Relaxed point defects in TeSe (P3121)

Each is one defect in a periodic cell, named by the atoms that it adds and removes. Nearby atoms may have rearranged, and its site needn't be the most stable one. Unless it was free, the lattice is the bulk crystal's, which may come from another functional.

One Te vacancy (Se27Te26, charge +2), loosely relaxed in r2SCAN+rVV10:
53
Lattice="-13.1171 0 0 -6.5586 -11.3597 0 -6.5586 3.7866 10.9767" pbc="T T T"
Te -13.728 -8.731 0.001
Te -9.283 -8.5 0.033
Te -11.58 -4.902 0.017
Te -9.263 -1.043 0.007
Te -7.122 -4.785 0.057
Se -7.584 -10.043 1.334
Se -11.416 -10.515 1.816
Se -13.627 -6.845 1.796
Se -17.992 -6.599 1.824
Se -15.803 -2.974 1.8
Se -11.414 -3.003 1.824
Se -7.012 -2.882 1.841
Se -15.71 -10.562 1.854
Se -9.171 -6.563 1.959
Te -11.908 -7.602 3.629
Te -14.07 -3.854 3.568
Te -9.744 -3.852 3.645
Te -7.401 -0.001 3.65
Te -16.305 -7.517 3.651
Te -7.496 -7.501 3.739
Te -5.349 -3.768 3.677
Te -3.157 -0.008 3.657
Se -15.733 -4.795 5.354
Se -13.575 -8.467 5.463
Se -22.341 -8.384 5.509
Se -17.981 -8.343 5.485
Se -11.431 -4.747 5.48
Se -7.073 -4.511 5.509
Se -9.138 -0.804 5.452
Se -4.866 -0.849 5.488
Se -14.138 -1.337 5.987
Te -22.418 -6.553 7.344
Te -13.68 -6.57 7.253
Te -18.123 -6.45 7.294
Te -15.858 -2.885 7.301
Te -11.539 -2.87 7.332
Te -20.307 -2.628 7.306
Te -18.045 1.01 7.335
Te -9.284 1.041 7.295
Te -13.866 0.782 7.386
Se -20.798 -7.63 9.13
Se -16.508 -7.51 9.109
Se -12.131 -7.546 9.132
Se -18.763 -3.783 9.139
Se -9.867 -3.792 9.146
Se -14.033 -3.8 9.156
Se -16.526 -0.081 9.172
Se -12.127 -0.043 9.153
Se -7.691 0.072 9.151
Te -22.418 -1.02 10.939
Te -11.478 2.77 10.943
Te -7.315 2.985 10.891
Te -11.54 -4.702 10.958

One Te vacancy (Se27Te26, charge -2), loosely relaxed in r2SCAN+rVV10:
53
Lattice="-13.1171 0 0 -6.5586 -11.3597 0 -6.5586 3.7866 10.9767" pbc="T T T"
Te -5.123 -8.684 0.032
Te -13.784 -8.624 0.015
Te -9.446 -8.629 0.017
Te -11.544 -4.822 0.012
Te -9.345 -1.011 0.015
Te -4.898 -0.983 0.047
Te -0.633 -0.979 0.04
Se -18.037 -6.784 1.828
Se -9.251 -6.765 1.845
Se -13.637 -6.748 1.833
Se -15.796 -2.968 1.813
Se -7.078 -2.997 1.806
Se -11.46 -2.917 1.808
Se -15.808 -10.566 1.875
Se -11.174 -10.569 1.904
Se -13.382 0.64 1.974
Te -16.332 -7.609 3.645
Te -14.086 -3.776 3.646
Te -5.376 -3.793 3.642
Te -15.723 0.001 3.648
Te -11.932 -7.563 3.663
Te -7.537 -7.579 3.665
Te -9.772 -3.758 3.657
Te -7.48 -0.001 3.652
Se -17.76 -0.784 5.402
Se -9.234 -0.794 5.433
Se -13.366 -0.689 5.357
Se -18.012 -8.46 5.49
Se -13.629 -8.358 5.502
Se -9.241 -8.379 5.5
Se -15.812 -4.584 5.459
Se -11.474 -4.569 5.482
Se -7.079 -4.613 5.475
Te -18.102 -6.555 7.291
Te -22.472 -6.516 7.334
Te -13.75 -6.477 7.316
Te -20.351 -2.751 7.304
Te -16.025 -2.721 7.281
Te -11.674 -2.664 7.275
Te -18.026 0.977 7.267
Te -13.744 0.958 7.263
Te -9.33 1.008 7.295
Se -12.196 -7.552 9.131
Se -18.781 -3.799 9.139
Se -14.483 -3.778 9.135
Se -16.474 -0.029 9.137
Se -7.754 -0.044 9.123
Se -16.469 -7.557 9.151
Se -20.884 -7.538 9.166
Se -10.142 -3.787 9.151
Se -12.184 -0.021 9.153
Te -13.741 -1.092 10.968
Te -9.347 -1.052 10.958

One Te vacancy (Se27Te26, charge -1, atomic moments summing to 0.6 μB), relaxed in r2SCAN+rVV10:
53
Lattice="-13.1171 0 0 -6.5586 -11.3597 0 -6.5586 3.7866 10.9767" pbc="T T T"
Te -5.077 -8.674 0.039
Te -13.783 -8.624 0.012
Te -9.425 -8.614 0.002
Te -11.548 -4.826 0.007
Te -9.342 -1.013 0.018
Te -4.913 -0.989 0.03
Te -0.636 -0.95 0.052
Se -18.01 -6.766 1.822
Se -9.247 -6.755 1.827
Se -13.629 -6.747 1.831
Se -15.796 -2.958 1.819
Se -7.067 -2.98 1.815
Se -11.454 -2.931 1.814
Se -15.819 -10.56 1.874
Se -11.217 -10.55 1.881
Se -13.428 0.67 1.985
Te -16.311 -7.59 3.647
Te -9.764 -3.769 3.649
Te -5.374 -3.795 3.648
Te -15.861 0.007 3.632
Te -7.501 0.004 3.648
Te -11.927 -7.566 3.662
Te -7.538 -7.576 3.659
Te -14.1 -3.779 3.656
Se -17.811 -0.79 5.416
Se -9.252 -0.793 5.421
Se -13.408 -0.734 5.373
Se -17.988 -8.438 5.482
Se -13.621 -8.37 5.496
Se -9.23 -8.397 5.492
Se -15.814 -4.601 5.48
Se -11.453 -4.584 5.485
Se -7.074 -4.614 5.478
Te -18.101 -6.555 7.299
Te -22.463 -6.529 7.322
Te -13.735 -6.493 7.324
Te -20.356 -2.747 7.304
Te -16.016 -2.733 7.29
Te -11.616 -2.675 7.274
Te -13.736 0.918 7.262
Te -18.046 0.987 7.279
Te -9.33 1.01 7.286
Se -16.472 -7.564 9.146
Se -12.172 -7.548 9.146
Se -18.788 -3.796 9.135
Se -14.448 -3.774 9.129
Se -16.495 -0.025 9.139
Se -7.757 -0.029 9.128
Se -20.883 -7.548 9.157
Se -10.106 -3.795 9.154
Se -12.155 -0.036 9.158
Te -13.739 -1.073 10.972
Te -9.338 -1.044 10.966

One Se vacancy (Se26Te27, charge +2), relaxed in r2SCAN+rVV10:
53
Lattice="-13.1171 0 0 -6.5586 -11.3597 0 -6.5586 3.7866 10.9767" pbc="T T T"
Te -18.077 -8.707 0
Te -13.742 -8.531 0.035
Te -11.521 -4.82 0.014
Te -9.35 -1.033 0.004
Te -7.343 -5.185 0.292
Se -11.579 -10.647 1.741
Se -8.988 -6.699 1.719
Se -20.106 -10.524 1.777
Se -17.93 -6.812 1.833
Se -15.797 -2.917 1.795
Se -11.407 -2.927 1.833
Se -15.814 -10.568 1.86
Se -13.59 -6.663 1.854
Se -7.159 -3.173 1.878
Te -11.909 -7.577 3.64
Te -14.104 -3.694 3.646
Te -11.902 0.027 3.646
Te -3.246 0.007 3.567
Te -20.315 -7.575 3.656
Te -16.17 -7.572 3.656
Te -9.812 -3.791 3.734
Te -5.338 -3.809 3.661
Te -7.556 -0.087 3.667
Se -15.803 -4.577 5.448
Se -13.733 -0.602 5.42
Se -13.571 -8.484 5.453
Se -17.937 -8.324 5.477
Se -20.112 -4.598 5.525
Se -17.951 -0.852 5.469
Se -9.239 -0.864 5.521
Se -22.095 -8.438 5.592
Se -11.569 -4.503 5.561
Te -13.909 1.398 7.021
Te -13.728 -6.624 7.272
Te -18.092 -6.428 7.31
Te -15.909 -2.759 7.307
Te -20.247 -2.709 7.328
Te -18.07 1.036 7.294
Te -9.353 0.997 7.338
Te -22.466 -6.385 7.411
Te -11.557 -2.696 7.433
Se -12.126 -7.586 9.115
Se -14.355 -3.918 9.097
Se -9.932 -3.868 9.125
Se -16.524 -0.007 9.144
Se -7.714 0.001 9.145
Se -16.502 -7.489 9.151
Se -20.905 -7.441 9.198
Se -18.695 -3.78 9.175
Te -15.916 -4.971 10.879
Te -9.35 -0.988 10.949
Te -11.559 2.695 10.851
Te -20.254 2.728 10.957

One Se vacancy (Se26Te27, charge -2), loosely relaxed in r2SCAN+rVV10:
53
Lattice="-13.1171 0 0 -6.5586 -11.3597 0 -6.5586 3.7866 10.9767" pbc="T T T"
Te -9.355 -8.618 0.006
Te -5.155 -1.244 0.004
Se -11.476 -10.588 1.79
Se -20.157 -10.502 1.798
Se -15.776 -10.494 1.835
Se -13.659 -6.778 1.834
Se -9.224 -6.737 1.795
Se -18.047 -6.625 1.768
Se -15.77 -2.995 1.794
Se -11.396 -2.958 1.808
Se -7.085 -2.936 1.865
Te -11.983 -7.596 3.649
Te -14.062 -3.829 3.644
Te -11.945 -0.012 3.625
Te -3.185 -0.001 3.608
Te -16.447 -7.576 3.651
Te -7.588 -7.564 3.652
Te -9.755 -3.785 3.692
Te -5.374 -3.754 3.678
Te -7.513 0.047 3.66
Se -13.655 -0.806 5.444
Se -18.052 -8.504 5.535
Se -22.321 -8.397 5.517
Se -13.654 -8.384 5.486
Se -15.771 -4.651 5.465
Se -20.151 -4.614 5.503
Se -11.476 -4.575 5.493
Se -17.944 -0.822 5.495
Se -9.213 -0.79 5.512
Te -22.478 -6.513 7.304
Te -13.783 -6.501 7.337
Te -15.898 -2.791 7.307
Te -20.274 -2.737 7.321
Te -11.745 -2.526 7.278
Te -17.943 1.015 7.341
Te -18.126 -6.625 7.363
Te -9.266 1.028 7.369
Te -13.234 0.463 7.718
Se -20.899 -7.567 9.124
Se -12.178 -7.551 9.136
Se -10.108 -3.653 9.056
Se -7.613 0.013 9.14
Se -16.634 -7.685 9.217
Se -18.736 -3.799 9.153
Se -14.336 -3.796 9.151
Se -16.297 -0.015 9.156
Te -13.292 -0.555 10.663
Te -20.35 -4.857 10.941
Te -11.576 -4.722 10.918
Te -22.383 -1.015 10.904
Te -17.973 -1.024 10.957
Te -15.898 2.789 10.972
Te -7.164 2.756 10.966

One Se vacancy (Se26Te27, charge +1, atomic moments summing to 0.6 μB), loosely relaxed in r2SCAN+rVV10:
53
Lattice="-13.1171 0 0 -6.5586 -11.3597 0 -6.5586 3.7866 10.9767" pbc="T T T"
Te -18.121 -8.664 0.003
Te -9.361 -8.672 0.022
Te -13.716 -8.527 0.049
Te -9.345 -1.033 0.024
Se -11.585 -10.627 1.733
Se -20.136 -10.511 1.782
Se -9.186 -6.808 1.838
Se -18.058 -6.719 1.775
Se -7.048 -3.111 1.786
Se -15.775 -2.949 1.82
Se -11.386 -2.944 1.823
Se -15.812 -10.548 1.865
Se -13.522 -6.685 1.88
Te -7.38 -7.563 3.608
Te -16.279 -7.529 3.638
Te -11.908 0.032 3.635
Te -3.262 -0.004 3.562
Te -11.904 -7.674 3.703
Te -9.711 -3.789 3.661
Te -5.329 -3.825 3.66
Te -14.076 -3.738 3.666
Te -7.564 -0.042 3.693
Se -13.733 -0.617 5.414
Se -13.669 -8.444 5.481
Se -17.937 -8.346 5.471
Se -20.134 -4.6 5.507
Se -15.765 -4.591 5.495
Se -11.452 -4.573 5.497
Se -9.243 -0.888 5.533
Se -4.85 -0.838 5.474
Se -22.154 -8.487 5.622
Te -13.93 1.36 7.032
Te -13.734 -6.575 7.307
Te -18.079 -6.48 7.316
Te -15.887 -2.757 7.349
Te -20.237 -2.724 7.33
Te -18.112 1.038 7.311
Te -22.465 -6.42 7.425
Te -11.537 -2.758 7.365
Te -9.394 0.956 7.364
Se -16.52 -7.566 9.13
Se -12.141 -7.597 9.13
Se -9.951 -3.867 9.13
Se -16.477 0.02 9.135
Se -20.892 -7.469 9.212
Se -18.67 -3.784 9.179
Se -14.336 -3.846 9.174
Se -7.725 -0.006 9.159
Te -13.549 -1.104 10.924
Te -11.557 2.664 10.865
Te -18.042 -1.024 10.96
Te -9.348 -1.008 10.969
Te -20.267 2.731 10.963

One Se vacancy (Se26Te27, charge -1, atomic moments summing to 0.6 μB), relaxed in r2SCAN+rVV10:
53
Lattice="-13.1171 0 0 -6.5586 -11.3597 0 -6.5586 3.7866 10.9767" pbc="T T T"
Te -13.744 -8.611 -0.001
Te -9.363 -8.621 0.004
Se -11.458 -10.631 1.791
Se -20.16 -10.516 1.825
Se -15.786 -10.52 1.837
Se -13.635 -6.758 1.849
Se -9.256 -6.748 1.796
Se -18.053 -6.647 1.761
Se -15.798 -2.966 1.796
Se -7.029 -3.004 1.763
Se -11.4 -2.941 1.812
Te -14.096 -3.766 3.65
Te -3.159 -0.018 3.638
Te -16.443 -7.571 3.653
Te -11.924 -7.584 3.655
Te -7.601 -7.568 3.655
Te -9.719 -3.759 3.663
Te -5.345 -3.779 3.653
Te -11.915 0.007 3.655
Te -7.545 -0.014 3.659
Se -18.057 -8.472 5.541
Se -13.638 -8.393 5.471
Se -9.239 -8.392 5.515
Se -15.783 -4.623 5.471
Se -7.035 -4.61 5.48
Se -11.445 -4.518 5.506
Se -17.951 -0.831 5.493
Se -13.607 -0.777 5.535
Se -9.244 -0.824 5.509
Te -18.116 -6.564 7.334
Te -22.476 -6.517 7.307
Te -13.74 -6.531 7.308
Te -15.906 -2.772 7.32
Te -20.272 -2.742 7.315
Te -11.589 -2.636 7.339
Te -18.02 1.03 7.319
Te -9.335 1.001 7.36
Te -13.414 0.721 7.626
Se -12.156 -7.57 9.136
Se -20.904 -7.546 9.135
Se -9.998 -3.746 9.126
Se -16.408 -0.003 9.147
Se -7.683 0.005 9.139
Se -16.542 -7.612 9.151
Se -18.71 -3.784 9.154
Se -14.345 -3.81 9.15
Te -13.424 -0.777 10.694
Te -9.319 -1.008 10.921
Te -11.576 2.639 10.927
Te -11.561 -4.782 10.955
Te -18.034 -1.02 10.968
Te -15.903 2.773 10.965
Te -7.16 2.751 10.973

One interstitial Te atom (Se27Te28, charge +2), loosely relaxed in r2SCAN+rVV10:
55
Lattice="-13.1171 0 0 -6.5586 -11.3597 0 -6.5586 3.7866 10.9767" pbc="T T T"
Te -18.117 -8.729 0.001
Te -7.06 -5.023 0.13
Te -11.556 -4.835 0.108
Te -15.671 -5.016 0.176
Se -11.513 -10.586 1.738
Se -13.804 -6.632 1.739
Se -9.15 -6.584 1.733
Se -15.8 -10.56 1.848
Se -20.248 -10.504 1.819
Se -17.917 -6.804 1.837
Se -6.995 -3.024 1.8
Se -11.461 -2.838 1.835
Se -15.815 -2.936 1.874
Te -7.455 -7.472 3.57
Te -11.598 -7.419 3.602
Te -3.234 -0.143 3.551
Te -7.438 -0.047 3.569
Te -16.204 -7.6 3.675
Te -14.07 -3.766 3.678
Te -5.372 -3.819 3.682
Te -9.785 -3.657 3.674
Te -12.147 -0.002 3.762
Se -9.427 -8.204 5.224
Se -13.271 -8.358 5.37
Se -11.526 -4.564 5.443
Se -13.949 -0.924 5.437
Se -18.017 -8.163 5.515
Se -15.751 -4.655 5.488
Se -7.142 -4.585 5.481
Se -18 -0.98 5.459
Se -9.063 -0.793 5.498
Te -13.594 -6.568 7.249
Te -14.424 1.029 7.153
Te -9.523 -6.371 7.269
Te -18.152 -6.222 7.306
Te -15.897 -2.821 7.34
Te -11.615 -2.756 7.33
Te -20.315 -2.705 7.298
Te -18.003 0.907 7.334
Te -8.611 1.073 7.298
Te -11.679 1.218 7.713
Se -21.004 -7.471 9.038
Se -16.499 -7.239 9.086
Se -10.017 -3.948 9.101
Se -12.09 -7.603 9.157
Se -14.327 -3.888 9.162
Se -18.779 -3.75 9.185
Se -16.493 -0.146 9.24
Se -20.457 -0.138 9.289
Se -11.492 -0.68 9.62
Te -11.532 2.854 10.752
Te -15.881 2.775 10.941
Te -20.392 -4.785 10.966
Te -15.972 -4.832 10.957
Te -7.173 2.773 10.965

One interstitial Te atom (Se27Te28, charge +4), relaxed in r2SCAN+rVV10:
55
Lattice="-13.1171 0 0 -6.5586 -11.3597 0 -6.5586 3.7866 10.9767" pbc="T T T"
Te -9.381 -8.608 0.013
Te -13.772 -8.497 0.014
Te -11.559 -4.732 0.034
Te -7.059 -4.978 0.116
Te -15.64 -5.056 0.307
Se -20.196 -10.487 1.769
Se -15.84 -10.55 1.811
Se -11.599 -10.504 1.755
Se -18.006 -6.819 1.834
Se -9.104 -6.675 1.836
Se -13.58 -6.595 1.808
Se -6.992 -3 1.812
Se -11.526 -2.724 1.808
Se -15.83 -2.909 1.905
Te -7.517 -0.092 3.536
Te -3.332 -0.097 3.534
Te -7.395 -7.573 3.624
Te -9.814 -3.628 3.633
Te -12.005 -0.027 3.633
Te -16.224 -7.61 3.689
Te -11.663 -7.609 3.716
Te -5.356 -3.825 3.677
Te -14.075 -3.704 3.717
Se -13.854 -0.883 5.28
Se -13.5 -8.334 5.418
Se -9.334 -8.338 5.418
Se -11.517 -4.576 5.413
Se -9.145 -1.061 5.363
Se -4.954 -1.013 5.408
Se -17.979 -8.17 5.541
Se -15.763 -4.617 5.509
Se -7.118 -4.641 5.458
Te -14.224 1.163 6.887
Te -18.271 0.915 7.232
Te -8.702 0.87 7.192
Te -13.641 -6.506 7.3
Te -22.612 -6.348 7.344
Te -20.289 -2.768 7.271
Te -15.895 -2.77 7.349
Te -11.609 -2.774 7.292
Te -18.113 -6.207 7.354
Te -11.499 1.308 7.878
Se -12.086 -7.596 9.134
Se -20.97 -7.399 9.084
Se -16.474 -7.219 9.145
Se -10.002 -3.928 9.067
Se -16.616 -0.01 9.083
Se -14.327 -3.858 9.168
Se -18.711 -3.762 9.162
Se -20.497 -0.301 9.464
Se -11.483 -0.702 9.659
Te -11.527 2.895 10.835
Te -11.583 -4.935 10.949
Te -15.886 2.786 10.908
Te -7.158 2.78 10.94

One interstitial Te atom (Se27Te28, charge +6), relaxed in r2SCAN+rVV10:
55
Lattice="-13.1171 0 0 -6.5586 -11.3597 0 -6.5586 3.7866 10.9767" pbc="T T T"
Te -13.626 -8.672 0.028
Te -9.516 -8.563 0.033
Te -4.964 -1.11 0.01
Te -15.899 -4.749 0.055
Se -7.798 -10.169 1.305
Se -15.397 -10.742 1.705
Se -5.283 -6.047 1.729
Se -11.482 -10.506 1.778
Se -13.572 -6.742 1.807
Se -11.545 -3.109 1.756
Se -15.841 -2.899 1.899
Se -7.059 -2.828 1.854
Te -17.698 -9.558 1.986
Se -9.348 -6.479 1.995
Te -9.778 -3.962 3.544
Te -3.066 0.194 3.502
Te -14.109 -3.856 3.63
Te -11.914 -7.569 3.671
Te -16.831 -7.5 3.677
Te -7.67 -7.492 3.73
Te -5.484 -3.901 3.674
Te -7.089 -0.171 3.947
Te -11.195 -0.486 4.14
Se -15.777 -4.704 5.445
Se -4.872 -0.597 5.442
Se -9.363 -8.465 5.512
Se -13.662 -8.36 5.453
Se -11.377 -4.795 5.48
Se -7.249 -4.848 5.483
Se -13.239 -1.029 5.561
Se -18.41 -8.712 5.707
Se -9.019 -1.044 5.713
Te -18.276 -6.686 7.32
Te -22.459 -6.624 7.35
Te -13.762 -6.488 7.275
Te -20.219 -2.891 7.299
Te -11.202 -2.867 7.274
Te -15.913 -2.838 7.273
Te -5.142 1.31 7.321
Te -13.498 0.897 7.376
Te -9.363 1.103 7.46
Se -9.292 -3.61 8.914
Se -20.882 -7.769 9.102
Se -16.538 -7.705 9.069
Se -14.424 -3.778 9.142
Se -16.662 0.101 9.057
Se -12.252 -7.566 9.16
Se -18.582 -3.999 9.165
Se -11.736 -0.012 9.194
Se -7.704 0.066 9.231
Te -11.519 -4.169 10.684
Te -15.957 2.499 10.831
Te -18.155 -1.122 10.894
Te -7.416 2.82 10.875
Te -13.582 -0.894 10.955

One interstitial Te atom (Se27Te28, charge +1, atomic moments summing to 0.7 μB), relaxed in r2SCAN+rVV10:
55
Lattice="-13.1171 0 0 -6.5586 -11.3597 0 -6.5586 3.7866 10.9767" pbc="T T T"
Te -18.095 -8.664 0.015
Te -7.116 -4.971 0.062
Te -11.571 -4.866 0.129
Te -15.597 -4.959 0.15
Se -11.485 -10.567 1.742
Se -9.213 -6.57 1.728
Se -15.785 -10.56 1.833
Se -20.245 -10.506 1.834
Se -17.9 -6.753 1.821
Se -13.713 -6.837 1.843
Se -15.729 -2.992 1.848
Se -6.977 -2.996 1.78
Se -11.433 -2.867 1.841
Te -11.737 -7.503 3.551
Te -7.546 -7.438 3.591
Te -3.215 -0.091 3.578
Te -7.426 -0.023 3.577
Te -16.215 -7.593 3.668
Te -13.993 -3.812 3.693
Te -5.351 -3.81 3.653
Te -9.736 -3.675 3.667
Te -12.155 -0.003 3.776
Se -9.406 -8.133 5.299
Se -13.345 -8.404 5.405
Se -11.456 -4.588 5.438
Se -13.94 -1.006 5.437
Se -18.037 -8.122 5.504
Se -15.723 -4.654 5.476
Se -7.106 -4.561 5.477
Se -4.884 -0.922 5.455
Se -9.058 -0.752 5.505
Te -14.473 0.954 7.13
Te -13.608 -6.558 7.255
Te -9.489 -6.356 7.258
Te -18.131 -6.213 7.317
Te -15.9 -2.815 7.327
Te -11.599 -2.758 7.34
Te -20.308 -2.693 7.312
Te -18.061 0.953 7.315
Te -8.657 1.084 7.332
Te -11.762 1.219 7.672
Se -20.979 -7.51 9.024
Se -12.092 -7.583 9.149
Se -16.484 -7.268 9.085
Se -9.978 -3.891 9.14
Se -14.323 -3.866 9.155
Se -18.785 -3.746 9.199
Se -16.554 -0.133 9.215
Se -20.486 -0.166 9.355
Se -11.636 -0.672 9.518
Te -11.495 2.838 10.777
Te -15.871 2.767 10.925
Te -20.386 -4.878 10.957
Te -15.961 -4.805 10.964
Te -7.153 2.776 10.967

One interstitial Se atom (Se28Te27, charge +2), relaxed in r2SCAN+rVV10:
55
Lattice="-13.1171 0 0 -6.5586 -11.3597 0 -6.5586 3.7866 10.9767" pbc="T T T"
Te -13.801 -8.578 0
Te -15.737 -4.946 0.147
Te -6.956 -4.937 0.07
Te -11.597 -4.844 0.101
Se -11.524 -10.558 1.75
Se -9.143 -6.592 1.727
Se -15.818 -10.565 1.844
Se -20.233 -10.498 1.821
Se -17.937 -6.793 1.838
Se -13.758 -6.686 1.775
Se -6.972 -2.995 1.811
Se -11.469 -2.865 1.831
Se -15.825 -2.908 1.873
Te -11.665 -7.467 3.609
Te -7.475 -7.478 3.577
Te -3.242 -0.116 3.571
Te -7.485 -0.046 3.597
Te -16.273 -7.631 3.696
Te -14.093 -3.774 3.675
Te -5.354 -3.821 3.687
Te -9.79 -3.69 3.663
Te -12.126 -0.01 3.749
Se -9.39 -8.224 5.274
Se -13.319 -8.383 5.397
Se -13.923 -0.927 5.427
Se -18.039 -8.257 5.533
Se -15.767 -4.655 5.492
Se -11.519 -4.568 5.451
Se -7.12 -4.591 5.483
Se -18.006 -0.963 5.466
Se -9.123 -0.806 5.502
Te -14.3 1.01 7.182
Te -13.613 -6.572 7.262
Te -9.487 -6.399 7.268
Te -18.131 -6.312 7.321
Te -15.896 -2.817 7.342
Te -20.304 -2.72 7.3
Te -11.587 -2.741 7.325
Te -18.035 0.921 7.34
Te -8.798 1.075 7.303
Se -11.811 1.21 7.652
Se -20.987 -7.509 9.046
Se -16.499 -7.332 9.095
Se -10 -3.909 9.11
Se -12.09 -7.598 9.155
Se -14.3 -3.865 9.154
Se -18.756 -3.757 9.18
Se -16.553 -0.143 9.238
Se -7.466 -0.091 9.237
Se -11.461 -0.537 9.565
Te -11.517 2.846 10.826
Te -15.889 2.761 10.944
Te -24.668 -4.915 10.969
Te -15.925 -4.803 10.967
Te -7.166 2.781 10.966

One interstitial Se atom (Se28Te27, charge +4), relaxed in r2SCAN+rVV10:
55
Lattice="-13.1171 0 0 -6.5586 -11.3597 0 -6.5586 3.7866 10.9767" pbc="T T T"
Te -9.491 -8.566 0.005
Te -7.179 -4.83 0
Te -5.07 -0.887 0.038
Te -15.927 -4.956 0.055
Te -8.263 -0.966 0.128
Te -1.198 -1.296 0.301
Se -11.405 -2.908 1.732
Se -13.611 -6.696 1.816
Se -20.528 -10.597 1.901
Se -15.301 -10.44 1.89
Se -11.446 -10.392 1.928
Se -9.347 -6.722 1.852
Se -18.03 -6.703 1.98
Se -15.838 -3.222 2.042
Se -6.998 -3.093 1.969
Te -13.819 -3.793 3.636
Te -9.73 -3.734 3.591
Te -12.104 0.065 3.594
Te -16.272 -7.644 3.657
Te -7.658 -7.632 3.654
Te -11.948 -7.53 3.683
Te -3.204 -0.032 3.696
Te -5.439 -4.197 3.777
Te -7.325 -0.016 3.915
Se -18.018 -8.467 5.453
Se -9.304 -8.526 5.493
Se -13.703 -8.262 5.511
Se -7.33 -4.86 5.494
Se -15.467 -4.646 5.538
Se -11.415 -4.545 5.474
Se -13.623 -0.846 5.508
Se -9.242 -0.785 5.53
Se -4.936 -0.862 5.559
Te -18.159 -6.43 7.127
Te -13.945 -6.278 7.183
Te -22.467 -6.608 7.27
Te -20.403 -2.844 7.269
Te -15.832 -2.653 7.343
Te -11.432 -2.682 7.294
Te -13.695 1.048 7.315
Te -18.13 0.98 7.372
Te -9.356 1.022 7.403
Se -20.514 -7.268 8.774
Se -9.618 -3.639 8.941
Se -16.651 -7.388 9.038
Se -18.711 -3.731 9.044
Se -16.502 -0.04 9.139
Se -14.412 -3.702 9.203
Se -7.794 -0.079 9.217
Se -12.138 0.051 9.179
Se -12.694 -7.961 9.347
Te -11.534 -4.571 10.744
Se -24.157 -7.173 10.839
Te -20.211 -4.768 10.957
Te -18.09 -1.056 10.969

One interstitial Se atom (Se28Te27, charge -2), loosely relaxed in r2SCAN+rVV10:
55
Lattice="-13.1171 0 0 -6.5586 -11.3597 0 -6.5586 3.7866 10.9767" pbc="T T T"
Te -9.345 -8.652 0.057
Te -13.916 -1.281 0.111
Te -9.356 -1.285 0.073
Te -4.99 -1.08 0.066
Te -5.541 -8.67 0.264
Se -13.41 -6.841 1.801
Se -18.225 -6.609 1.817
Se -15.778 -3.073 1.839
Se -11.431 -3.024 1.84
Se -6.963 -2.983 1.836
Se -11.424 -10.626 1.92
Se -9.225 -6.73 1.852
Se -9.232 0.542 1.92
Se -13.786 0.487 1.98
Te -16.431 -7.528 3.544
Te -14.034 -3.84 3.62
Te -5.183 -3.737 3.634
Te -11.779 -7.56 3.747
Te -7.536 -7.476 3.734
Te -9.68 -3.77 3.676
Te -11.852 -0.097 3.703
Te -7.4 -0.127 3.775
Te -16.109 0.038 3.807
Se -13.568 -8.36 5.509
Se -18.002 -8.308 5.48
Se -15.725 -4.604 5.483
Se -20.063 -4.507 5.483
Se -11.336 -4.515 5.549
Se -9.277 -0.849 5.526
Se -13.753 -0.68 5.482
Se -9.263 -8.206 5.643
Se -17.927 -0.649 5.583
Te -11.701 -2.446 7.106
Te -15.829 -2.686 7.247
Te -20.165 -2.595 7.233
Te -18.099 -6.45 7.345
Te -9.362 1.064 7.32
Te -13.837 1.207 7.334
Te -13.735 -6.513 7.388
Te -18.139 1.176 7.409
Te -22.364 -6.429 7.57
Se -18.469 -3.507 8.925
Se -9.958 -3.292 8.979
Se -14.322 -3.76 9.14
Se -16.553 -0.004 9.147
Se -12.198 0.047 9.087
Se -7.822 0.005 9.127
Se -16.564 -7.557 9.183
Se -20.807 -7.758 9.287
Se -12.283 -7.525 9.307
Se -22.577 -4.99 10.825
Te -9.529 -1.233 10.81
Te -19.762 -4.891 10.941
Te -13.714 -1.041 10.945
Te -18.113 -1.114 10.968

One interstitial Se atom (Se28Te27, charge +1, atomic moments summing to 0.7 μB), relaxed in r2SCAN+rVV10:
55
Lattice="-13.1171 0 0 -6.5586 -11.3597 0 -6.5586 3.7866 10.9767" pbc="T T T"
Te -18.086 -8.647 0.003
Te -6.974 -4.884 0.003
Te -15.654 -4.967 0.141
Te -11.611 -4.866 0.116
Se -9.177 -6.577 1.717
Se -15.812 -10.557 1.834
Se -20.23 -10.502 1.827
Se -11.507 -10.54 1.758
Se -17.912 -6.748 1.828
Se -15.738 -3 1.849
Se -6.963 -2.97 1.792
Se -11.455 -2.888 1.842
Se -13.702 -6.85 1.852
Te -11.756 -7.515 3.571
Te -7.53 -7.444 3.59
Te -3.227 -0.077 3.582
Te -7.488 -0.024 3.608
Te -16.28 -7.623 3.692
Te -14.02 -3.83 3.694
Te -5.337 -3.807 3.663
Te -9.751 -3.698 3.661
Te -12.133 -0.017 3.753
Se -9.377 -8.141 5.321
Se -13.37 -8.414 5.422
Se -13.917 -1.01 5.412
Se -18.04 -8.236 5.522
Se -15.749 -4.668 5.485
Se -11.457 -4.559 5.468
Se -7.087 -4.574 5.477
Se -4.887 -0.916 5.46
Se -9.132 -0.773 5.514
Te -14.38 0.942 7.124
Te -13.625 -6.566 7.264
Te -22.574 -6.37 7.271
Te -18.125 -6.322 7.323
Te -15.905 -2.82 7.328
Te -20.298 -2.708 7.31
Te -11.561 -2.709 7.347
Te -18.079 0.959 7.325
Te -8.858 1.081 7.342
Se -11.933 1.189 7.656
Se -20.968 -7.54 9.042
Se -12.091 -7.581 9.149
Se -16.498 -7.36 9.099
Se -14.303 -3.852 9.146
Se -9.956 -3.853 9.144
Se -18.765 -3.753 9.187
Se -16.61 -0.138 9.229
Se -7.493 -0.11 9.27
Se -11.525 -0.465 9.495
Te -15.885 2.757 10.936
Te -11.496 2.83 10.852
Te -20.362 -4.87 10.956
Te -15.92 -4.785 10.969
Te -7.151 2.777 10.963
